Relaxed surfaces of Zn6As3ClBr2 (I212121)

Miller indices refer to the conventional cell with roughly a = 5.7 Å, b = 5.7 Å, c = 35.5 Å. A slab's termination, or an adsorbate's site, needn't be the most stable one. Unless it was free, the lattice is the bulk crystal's, which may come from another functional.

A (103) slab (12 As, 8 Br, 4 Cl and 24 Zn atoms), relaxed in r2SCAN with the first 18 atoms held:
48
Lattice="5.7446 0 0 -2.8723 19.7177 0 0 0 23.4323" pbc="T T F"
Cl 4.308 5.42 10.001
Br 1.436 11.931 9.971
Br -1.436 18.543 9.991
Zn -0.27 9.947 10.614
Zn 2.545 16.578 10.633
Zn 2.602 3.491 10.651
Br 4.308 1.507 11.294
Cl 1.436 8.018 11.264
Br -1.436 14.613 11.275
Zn 0 5.987 12.138
Zn 2.891 12.501 12.189
Zn -0.019 19.128 12.216
As -1.436 10.65 12.543
As 1.436 4.168 12.587
As 1.436 17.304 12.583
Zn 3.142 8.699 13.183
Zn 0.327 15.322 13.217
Zn 0.27 2.227 13.251
As 2.02 6.577 6.619
As 4.792 0.048 6.677
As -0.99 13.151 6.698
Zn 3.136 1.343 7.607
Zn 1.322 4.606 7.566
Zn 0.388 7.885 7.584
Zn -1.604 11.141 7.638
Zn 3.078 14.441 7.6
Zn 1.249 17.783 7.639
Zn 0.125 0.65 8.737
As 1.531 2.609 8.71
Zn 3.151 7.051 8.68
As -1.289 9.077 8.66
As 1.477 15.724 8.687
Zn 0.059 13.771 8.771
As 4.264 6.724 13.837
As 1.372 13.29 13.844
As 1.363 0.218 13.883
Zn 2.885 4.854 14.339
Zn -0.019 11.396 14.311
Zn 2.869 18.03 14.352
Cl 4.251 2.794 15.034
Zn 3.202 0.696 15.223
Zn 0.36 7.133 15.194
Br 1.456 9.35 15.181
Zn 3.177 13.739 15.241
Br -1.442 15.949 15.199
Cl 1.637 5.63 16.275
Br -1.263 12.146 16.439
Br 1.618 18.845 16.461

A (106) slab (30 As, 20 Br, 10 Cl and 60 Zn atoms), relaxed in r2SCAN with the first 24 atoms held:
120
Lattice="5.7446 0 0 0 49.4637 0 0 0 22.666" pbc="T T F"
Zn 5.726 7.787 11.09
Zn 0.019 40.806 11.133
Zn 0 24.246 11.163
Cl 1.436 1.386 11.31
Zn 5.475 3.422 11.297
Br 1.436 5.507 11.308
As 1.436 9.634 11.313
Zn 0.327 11.715 11.333
As 1.436 26.115 11.307
Zn 0.27 28.165 11.285
As 1.436 30.219 11.289
Br 1.436 34.379 11.327
Zn 5.418 36.447 11.333
Br 1.436 38.514 11.339
As 1.436 13.796 11.353
Br 1.436 17.923 11.358
Zn 5.475 20.008 11.369
Cl 1.436 22.044 11.356
As 1.436 42.675 11.377
Zn 0.27 44.728 11.381
As 1.436 46.779 11.359
Zn 0.019 32.088 11.533
Zn 0 48.647 11.503
Zn 5.726 15.643 11.576
As 1.832 17.918 6.468
As 1.746 34.46 6.546
As 1.749 1.475 6.813
As 2.022 13.533 6.891
As 1.854 30.005 6.883
Zn 1.215 15.734 6.976
Br 1.627 22.156 7.005
Zn 1.181 32.259 6.984
As 2.073 46.55 6.951
Br 1.542 38.638 7.118
Zn 1.201 48.721 7.068
Br 1.45 9.642 7.226
Cl 1.557 5.69 7.298
Cl 1.628 26.058 7.335
Br 1.484 42.667 7.264
Zn 0.41 12.13 7.742
Zn 0.288 19.082 7.717
Zn 0.127 35.604 7.72
Zn 5.687 2.481 7.8
Zn 0.355 7.505 7.835
Zn 0.469 24.146 7.765
Zn 0.326 40.584 7.82
Zn 0.409 45.264 7.855
Zn 0.079 29.105 7.991
Zn 3.073 18.012 8.491
Zn 3.491 21.904 8.688
Zn 2.862 34.524 8.652
Zn 3.232 38.413 9.023
Zn 2.6 1.518 9.076
Zn 3.128 5.401 9.129
As 4.263 7.483 9.238
Zn 2.434 13.999 9.199
As 4.426 19.824 9.223
As 4.394 24.014 9.202
Zn 2.456 30.478 9.162
As 4.174 3.293 9.342
Br 4.364 11.627 9.302
Br 4.376 15.815 9.291
Br 4.343 32.274 9.265
As 4.288 36.318 9.259
As 4.278 40.516 9.288
Br 4.367 44.632 9.348
Zn 2.527 47.065 9.257
Zn 2.804 25.744 9.409
Cl 4.347 28.172 9.366
Zn 2.889 9.367 9.473
Zn 2.841 42.366 9.497
Cl 4.254 48.795 9.525
Cl 4.254 24.098 13.141
Zn 2.889 14.063 13.193
Zn 2.841 30.527 13.169
As 4.174 20.137 13.324
Br 4.367 28.262 13.318
Cl 4.347 44.721 13.3
Zn 2.804 47.15 13.257
As 4.426 3.606 13.443
Br 4.376 7.614 13.375
Br 4.364 11.803 13.364
As 4.263 15.947 13.428
Zn 2.527 25.828 13.409
As 4.278 32.377 13.378
As 4.288 36.575 13.407
Br 4.343 40.62 13.401
Zn 2.434 9.431 13.467
Zn 3.128 18.029 13.537
Zn 2.456 42.416 13.504
As 4.394 48.879 13.464
Zn 2.6 21.912 13.59
Zn 3.232 34.481 13.643
Zn 3.491 1.526 13.978
Zn 2.862 38.37 14.014
Zn 3.073 5.418 14.175
Zn 0.079 43.788 14.675
Zn 0.355 15.925 14.831
Zn 0.409 27.629 14.811
Zn 0.326 32.31 14.846
Zn 0.288 4.348 14.948
Zn 0.41 11.3 14.924
Zn 5.687 20.949 14.866
Zn 0.127 37.29 14.946
Zn 0.469 48.748 14.901
Cl 1.628 46.835 15.331
Br 1.45 13.788 15.44
Cl 1.557 17.74 15.368
Br 1.484 30.226 15.402
Br 1.542 34.256 15.548
Zn 1.201 24.173 15.598
Br 1.627 1.274 15.661
Zn 1.215 7.695 15.69
As 2.073 26.343 15.715
Zn 1.181 40.634 15.682
As 2.022 9.897 15.775
As 1.854 42.889 15.783
As 1.749 21.955 15.853
As 1.746 38.433 16.12
As 1.832 5.512 16.198

A (013) slab (12 As, 8 Br, 4 Cl and 24 Zn atoms), relaxed in r2SCAN with the first 19 atoms held:
48
Lattice="5.7462 0 0 2.8731 19.7166 0 0 0 23.426" pbc="T T F"
As 2.873 1.605 9.595
Zn 1.746 3.583 10.21
Zn 4.619 10.226 10.217
Zn 7.42 16.762 10.214
As 5.746 12.203 10.832
As 2.873 5.549 10.872
As 2.873 18.686 10.876
Zn 1.437 7.389 11.212
Zn 4.318 14.04 11.236
Zn 4.301 0.787 11.289
Br 2.873 9.497 12.148
Cl 5.746 16.091 12.137
Br 5.746 2.885 12.167
Zn 4.001 4.854 12.827
Zn 6.874 11.465 12.767
Zn 4.072 18.018 12.797
Br 5.746 6.822 13.447
Br 2.873 13.434 13.428
Cl 2.873 0.228 13.458
Br 0.231 0.422 6.995
Br 3.036 7.03 6.985
Cl 5.942 13.781 7.151
Zn 4.684 2.014 8.197
Br 5.774 4.236 8.234
Zn 1.738 8.639 8.17
Br 2.861 10.848 8.199
Zn 4.67 15.263 8.254
Cl 5.717 17.356 8.447
Zn 4.296 6.299 9.111
Zn 7.186 12.91 9.068
Zn 4.336 19.441 9.15
As 5.675 8.203 9.564
As 2.814 14.795 9.563
Zn 1.679 1.924 14.7
Zn 4.413 8.64 14.698
As 5.818 10.603 14.723
As 2.996 3.953 14.777
Zn 7.4 15.18 14.823
As 3.023 17.151 14.754
Zn 4.671 2.743 15.841
Zn 2.704 6.014 15.808
Zn 1.675 9.319 15.812
Zn 5.609 12.625 15.837
Zn 4.643 15.905 15.857
Zn 8.535 19.167 15.869
As 3.329 8.024 16.749
As 0.579 1.448 16.784
As 6.259 14.594 16.841

A (110) slab (18 As, 12 Br, 6 Cl and 36 Zn atoms), relaxed in r2SCAN with the first 24 atoms held:
72
Lattice="8.1252 0 0 -4.0626 17.734 0 0 0 24.5593" pbc="T T F"
Zn -2.842 14.748 11.033
Zn 5.309 2.986 11.059
Zn 1.183 8.867 11.096
As -1.017 4.496 11.264
Br 3.046 4.469 11.264
Cl -1.017 10.312 11.264
As 3.046 10.307 11.264
As -1.017 16.228 11.264
Br 3.046 16.247 11.264
Zn 4.91 8.867 11.432
Zn 0.783 2.986 11.47
Zn 0.809 14.748 11.496
Zn 2.814 0 13.064
Zn -1.202 5.972 13.099
Zn 2.849 11.762 13.111
As 1.014 1.506 13.296
Br 5.077 1.487 13.296
Cl 1.014 7.422 13.296
As 5.077 7.427 13.296
As 1.014 13.238 13.296
Br 5.077 13.265 13.296
Zn 7.339 0 13.527
Zn 3.23 5.972 13.492
Zn -0.82 11.762 13.481
As -1.055 10.539 6.502
As 3.091 16.51 6.501
As 3.159 4.773 6.552
Br -1.016 4.488 7.231
Br -1.058 16.294 7.26
Cl 3.063 10.307 7.43
Zn 1.299 3.714 7.501
Zn 1.237 15.465 7.476
Zn 5.239 9.534 7.575
Zn 4.456 3.27 7.748
Zn 0.307 9.143 7.74
Zn 4.415 15.049 7.722
Zn 6.831 0.293 8.282
Zn -1.327 12.094 8.257
Zn 2.847 6.278 8.352
Br 1.023 1.673 9.011
Cl 5.036 7.64 9.043
Br 0.985 13.418 8.98
As 5.048 1.542 9.19
As 0.985 7.469 9.195
As 5.003 13.321 9.163
Zn -0.712 5.855 9.378
Zn 3.265 11.734 9.396
Zn -0.743 17.68 9.424
Zn 1.242 14.698 15.138
Zn 1.26 2.94 15.156
Zn 5.403 8.776 15.183
As 3.005 4.52 15.362
As -1.031 10.389 15.393
As 2.974 16.29 15.383
Br -0.997 4.65 15.543
Br -1.055 16.4 15.548
Cl 3.002 10.54 15.558
Zn 4.806 3.273 16.248
Zn 0.839 9.229 16.25
Zn -3.374 15.033 16.291
Zn 6.436 0.282 16.824
Zn 2.361 6.203 16.817
Zn -1.634 12.117 16.834
Zn 3.262 12.416 16.994
Zn 3.263 0.705 17.053
Zn -0.763 6.727 17.082
Cl 5.168 7.398 17.165
Br 0.965 1.526 17.295
Br 0.967 13.302 17.304
As 5.113 1.755 18.031
As 1.127 7.717 18.05
As -3.062 13.487 18.044
